Relaxed crystal structures

Hf4TeO10 (P-1), relaxed in r2SCAN:
{"group": "P-1", "cell": {"a": 13.843, "b": 5.177, "c": 5.344, "alpha": 89.8, "beta": 99.46, "gamma": 101.13}, "sites": [["Hf", "2i", 0.104, 0.099, 0.2065], ["Hf", "2i", 0.1035, 0.5121, 0.7113], ["Hf", "2i", 0.27, 0.0919, 0.7855], ["Hf", "2i", 0.2741, 0.6859, 0.3074], ["Te", "2i", 0.4737, 0.2936, 0.2235], ["O", "2i", 0.0265, 0.3433, 0.3493], ["O", "2i", 0.0255, 0.1844, 0.8496], ["O", "2i", 0.1634, 0.8418, 0.4733], ["O", "2i", 0.1692, 0.8329, 0.9749], ["O", "2i", 0.2095, 0.3525, 0.527], ["O", "2i", 0.2083, 0.3687, 0.027], ["O", "2i", 0.3452, 0.8674, 0.6391], ["O", "2i", 0.3477, 1.013, 0.1475], ["O", "2i", 0.4058, 0.5259, 0.3591], ["O", "2i", 0.419, 0.3707, 0.8766]]}

Hf3TeO8 (P21/c), relaxed in r2SCAN:
{"group": "P2_1/c", "cell": {"a": 21.863, "b": 5.152, "c": 5.351, "beta": 99.49}, "sites": [["Hf", "4e", 0.0525, 0.9591, 0.7911], ["Hf", "4e", 0.1815, 0.0392, 0.2067], ["Hf", "4e", 0.2863, 0.9668, 0.791], ["Te", "4e", 0.4172, -0.0023, 0.1894], ["O", "4e", 0.012, 0.2435, 0.5236], ["O", "4e", 0.1016, 0.6757, 0.6472], ["O", "4e", 0.1324, 0.325, 0.3503], ["O", "4e", 0.2229, 0.756, 0.4763], ["O", "4e", 0.2453, 0.2424, 0.5193], ["O", "4e", 0.333, 0.6474, 0.6686], ["O", "4e", 0.3664, 0.3427, 0.3538], ["O", "4e", 0.44, 0.8128, 0.5186]]}

Hf6TeO14 (P-1), relaxed in r2SCAN:
{"group": "P-1", "cell": {"a": 18.893, "b": 5.178, "c": 5.329, "alpha": 89.85, "beta": 99.54, "gamma": 98.12}, "sites": [["Hf", "2i", 0.0609, 0.9883, 0.7917], ["Hf", "2i", 0.0614, 0.5736, 0.2924], ["Hf", "2i", 0.2118, 0.1536, 0.2072], ["Hf", "2i", 0.2122, 0.5679, 0.7125], ["Hf", "2i", 0.3328, 0.1242, 0.787], ["Hf", "2i", 0.3358, 0.7171, 0.3084], ["Te", "2i", 0.481, 0.2974, 0.2239], ["O", "2i", 0.014, 0.2499, 0.5231], ["O", "2i", 0.0146, 0.265, 0.0232], ["O", "2i", 0.1177, 0.7289, 0.6548], ["O", "2i", 0.1177, 0.8906, 0.152], ["O", "2i", 0.1557, 0.4096, 0.3505], ["O", "2i", 0.1552, 0.2494, 0.8478], ["O", "2i", 0.2553, 0.8887, 0.4747], ["O", "2i", 0.2598, 0.8794, 0.977], ["O", "2i", 0.2889, 0.3924, 0.527], ["O", "2i", 0.2877, 0.4095, 0.0274], ["O", "2i", 0.3871, 0.8856, 0.6429], ["O", "2i", 0.3891, 0.0364, 0.1509], ["O", "2i", 0.4318, 0.5407, 0.3588], ["O", "2i", 0.4412, 0.381, 0.8759]]}

PbHf7O15 (P21), relaxed in r2SCAN:
{"group": "P2_1", "cell": {"a": 5.096, "b": 5.21, "c": 21.334, "beta": 96.59}, "sites": [["Hf", "2a", 0.7219, 0.542, 0.0102], ["Hf", "2a", 0.2539, 0.458, 0.113], ["Hf", "2a", 0.6951, 0.9571, 0.1332], ["Hf", "2a", 0.2264, 0.0407, 0.2355], ["Hf", "2a", 0.6755, 0.54, 0.2574], ["Hf", "2a", 0.2032, 0.438, 0.364], ["Hf", "2a", 0.636, 0.9624, 0.374], ["Pb", "2a", 0.2414, -0.0258, 0.5002], ["O", "2a", 0.0662, 0.335, 0.0229], ["O", "2a", 0.9089, 0.6648, 0.1003], ["O", "2a", 0.0401, 0.1652, 0.1462], ["O", "2a", 0.8832, 0.8331, 0.2238], ["O", "2a", 0.0147, 0.3291, 0.2712], ["O", "2a", 0.8686, 0.6605, 0.3507], ["O", "2a", -0.0256, 0.1602, 0.3942], ["O", "2a", 0.4362, 0.7576, 0.056], ["O", "2a", 0.5385, 0.2412, 0.067], ["O", "2a", 0.4115, 0.742, 0.1787], ["O", "2a", 0.5145, 0.259, 0.1902], ["O", "2a", 0.3894, 0.7566, 0.3008], ["O", "2a", 0.4837, 0.2417, 0.312], ["O", "2a", 0.4148, 0.7101, 0.4261], ["O", "2a", 0.4757, 0.2123, 0.4363]]}

Hf7SnO15 (P21), relaxed in r2SCAN:
{"group": "P2_1", "cell": {"a": 5.077, "b": 5.201, "c": 21.229, "beta": 96.5}, "sites": [["Hf", "2a", 0.7215, 0.542, 0.0103], ["Hf", "2a", 0.2545, 0.4582, 0.1138], ["Hf", "2a", 0.6957, 0.9578, 0.134], ["Hf", "2a", 0.2281, 0.0413, 0.2372], ["Hf", "2a", 0.6759, 0.5404, 0.2584], ["Hf", "2a", 0.2039, 0.4425, 0.3656], ["Hf", "2a", 0.6428, 0.962, 0.3765], ["Sn", "2a", 0.2484, 0.9738, 0.4957], ["O", "2a", 0.0675, 0.3369, 0.0228], ["O", "2a", 0.908, 0.6631, 0.1013], ["O", "2a", 0.0427, 0.1629, 0.1467], ["O", "2a", 0.8825, 0.8372, 0.2255], ["O", "2a", 0.0208, 0.3362, 0.2714], ["O", "2a", 0.8655, 0.6559, 0.3517], ["O", "2a", 0.9903, 0.1485, 0.393], ["O", "2a", 0.4356, 0.7583, 0.0564], ["O", "2a", 0.5398, 0.2413, 0.0674], ["O", "2a", 0.4116, 0.7415, 0.1799], ["O", "2a", 0.5163, 0.2588, 0.1914], ["O", "2a", 0.3909, 0.7581, 0.3029], ["O", "2a", 0.4886, 0.242, 0.3147], ["O", "2a", 0.4064, 0.719, 0.4282], ["O", "2a", 0.4877, 0.2164, 0.4416]]}

PbHf6O13 (P-1), relaxed in r2SCAN:
{"group": "P-1", "cell": {"a": 5.118, "b": 5.197, "c": 18.892, "alpha": 82.73, "beta": 96.75, "gamma": 90.98}, "sites": [["Hf", "2i", 0.7644, 0.432, 0.0586], ["Hf", "2i", 0.2069, 0.9191, 0.0816], ["Hf", "2i", 0.7387, 0.9495, 0.1987], ["Hf", "2i", 0.1891, 0.4361, 0.2241], ["Hf", "2i", 0.7121, 0.2797, 0.3455], ["Hf", "2i", 0.1446, 0.7987, 0.3565], ["Pb", "2i", 0.7422, 0.7533, 0.5], ["O", "2i", 0.4254, 0.653, 0.0426], ["O", "2i", 0.5479, 0.1283, 0.0989], ["O", "2i", 0.3991, 0.74, 0.1831], ["O", "2i", 0.5189, 0.2057, 0.2421], ["O", "2i", 0.3849, 0.5192, 0.3288], ["O", "2i", 0.4747, 0.9973, 0.3859], ["O", "2i", 0.0478, 0.2396, 0.0071], ["O", "2i", 0.9225, 0.683, 0.1332], ["O", "2i", 0.0265, 0.1913, 0.1472], ["O", "2i", 0.903, 0.6299, 0.272], ["O", "2i", 0.991, 0.1112, 0.2863], ["O", "2i", 0.9274, 0.5186, 0.4145], ["O", "2i", 0.9768, 0.0151, 0.4259]]}

Hf6SnO13 (P-1), relaxed in r2SCAN:
{"group": "P-1", "cell": {"a": 5.08, "b": 5.208, "c": 18.756, "alpha": 82.23, "beta": 96.87, "gamma": 90.61}, "sites": [["Hf", "2i", 0.7671, 0.4298, 0.059], ["Hf", "2i", 0.209, 0.9173, 0.0823], ["Hf", "2i", 0.7452, 0.944, 0.2001], ["Hf", "2i", 0.1941, 0.4303, 0.2249], ["Hf", "2i", 0.7242, 0.2757, 0.3465], ["Hf", "2i", 0.1593, 0.7864, 0.3594], ["Sn", "2i", 0.7533, 0.7574, 0.4949], ["O", "2i", 0.4214, 0.6412, 0.045], ["O", "2i", 0.557, 0.1158, 0.0969], ["O", "2i", 0.3985, 0.7459, 0.1867], ["O", "2i", 0.5367, 0.2182, 0.2393], ["O", "2i", 0.3862, 0.4974, 0.3312], ["O", "2i", 0.5034, 0.971, 0.3793], ["O", "2i", 0.0509, 0.2384, 0.0063], ["O", "2i", 0.9255, 0.6759, 0.1351], ["O", "2i", 0.0325, 0.1874, 0.1476], ["O", "2i", 0.9078, 0.6222, 0.2758], ["O", "2i", 1.0052, 0.1007, 0.288], ["O", "2i", 0.9316, 0.5107, 0.421], ["O", "2i", 0.9979, 0.0063, 0.4299]]}

Hf7TeO16 (P21), relaxed in r2SCAN:
{"group": "P2_1", "cell": {"a": 5.169, "b": 5.166, "c": 21.596, "beta": 98.17}, "sites": [["Hf", "2a", 0.7235, 0.54, 0.0103], ["Hf", "2a", 0.261, 0.4567, 0.112], ["Hf", "2a", 0.707, 0.9557, 0.1326], ["Hf", "2a", 0.2443, 0.0396, 0.2341], ["Hf", "2a", 0.6924, 0.5384, 0.2553], ["Hf", "2a", 0.2311, 0.465, 0.3568], ["Hf", "2a", 0.659, 0.9584, 0.3777], ["Te", "2a", 0.2273, 0.0543, 0.4758], ["O", "2a", 0.0616, 0.322, 0.0249], ["O", "2a", 0.9227, 0.6748, 0.0974], ["O", "2a", 0.0439, 0.1767, 0.1479], ["O", "2a", 0.9076, 0.8183, 0.2198], ["O", "2a", 0.0249, 0.3122, 0.2725], ["O", "2a", 0.8827, 0.6735, 0.3445], ["O", "2a", 0.0011, 0.1912, 0.4019], ["O", "2a", 0.8606, 0.8712, 0.4737], ["O", "2a", 0.4433, 0.7538, 0.0554], ["O", "2a", 0.5407, 0.2415, 0.0667], ["O", "2a", 0.4274, 0.7435, 0.1772], ["O", "2a", 0.5242, 0.2556, 0.1887], ["O", "2a", 0.4075, 0.7479, 0.2979], ["O", "2a", 0.5101, 0.2371, 0.31], ["O", "2a", 0.3712, 0.7619, 0.415], ["O", "2a", 0.4721, 0.252, 0.427]]}

Hf7TeO16 (Pc), relaxed in r2SCAN:
{"group": "Pc", "cell": {"a": 20.625, "b": 5.211, "c": 5.338, "beta": 98.58}, "sites": [["Te", "2a", 0.0721, 0.778, 0.1658], ["Hf", "2a", 0.192, 0.7135, 0.8139], ["Hf", "2a", 0.3276, 0.7902, 0.2229], ["Hf", "2a", 0.4383, 0.7079, 0.7981], ["Hf", "2a", 0.5744, 0.7927, 0.208], ["Hf", "2a", 0.6845, 0.7072, 0.7839], ["Hf", "2a", 0.8206, 0.7931, 0.1933], ["Hf", "2a", 0.9298, 0.7039, 0.7716], ["O", "2a", 0.0241, 0.1297, 0.3308], ["O", "2a", 0.1244, 0.4909, 0.5164], ["O", "2a", 0.1493, 1.0059, 0.5628], ["O", "2a", 0.2454, 0.4358, 0.6587], ["O", "2a", 0.2759, 0.0692, 0.3733], ["O", "2a", 0.3714, 0.5074, 0.4871], ["O", "2a", 0.3962, 0.9937, 0.5349], ["O", "2a", 0.4902, 0.4203, 0.6567], ["O", "2a", 0.5238, 0.0806, 0.3503], ["O", "2a", 0.6172, 0.5082, 0.4737], ["O", "2a", 0.643, 0.9925, 0.5189], ["O", "2a", 0.7359, 0.4178, 0.6438], ["O", "2a", 0.7705, 0.0825, 0.3346], ["O", "2a", 0.8617, 0.5071, 0.4574], ["O", "2a", 0.8902, 0.9908, 0.5059], ["O", "2a", 0.9785, 0.4183, 0.6258]]}

Hf7TeO16 (C2), relaxed in r2SCAN:
{"group": "C2", "cell": {"a": 42.52, "b": 5.174, "c": 5.387, "beta": 91.94}, "sites": [["Hf", "2a", 0, 0.94, 0], ["Hf", "2b", 0, 0.5598, 0.5], ["Hf", "4c", 0.0639, 0.0462, 0.3635], ["Hf", "4c", 0.064, 0.4535, 0.8626], ["Hf", "4c", 0.1175, 0.9554, 0.8804], ["Hf", "4c", 0.1175, 0.5445, 0.3786], ["Hf", "4c", 0.1833, 0.0406, 0.2243], ["Hf", "4c", 0.1822, 0.4552, 0.723], ["Te", "4c", 0.2295, 0.9568, 0.7412], ["O", "4c", 0.0274, 0.7001, 0.8079], ["O", "4c", 0.0274, 0.7993, 0.3075], ["O", "4c", 0.0359, 0.286, 0.5627], ["O", "4c", 0.0359, 0.2136, 0.0622], ["O", "4c", 0.0852, 0.7556, 0.5956], ["O", "4c", 0.0857, 0.7435, 0.0968], ["O", "4c", 0.0961, 0.2456, 0.6412], ["O", "4c", 0.096, 0.253, 0.1419], ["O", "4c", 0.1423, 0.6787, 0.705], ["O", "4c", 0.1435, 0.817, 0.2049], ["O", "4c", 0.1577, 0.3192, 0.4014], ["O", "4c", 0.1568, 0.1862, 0.9081], ["O", "4c", 0.2031, 0.7611, 0.4905], ["O", "4c", 0.2027, 0.7512, 0.9593], ["O", "4c", 0.2141, 0.2283, 0.5114], ["O", "4c", 0.2158, 0.2267, 0.9786]]}
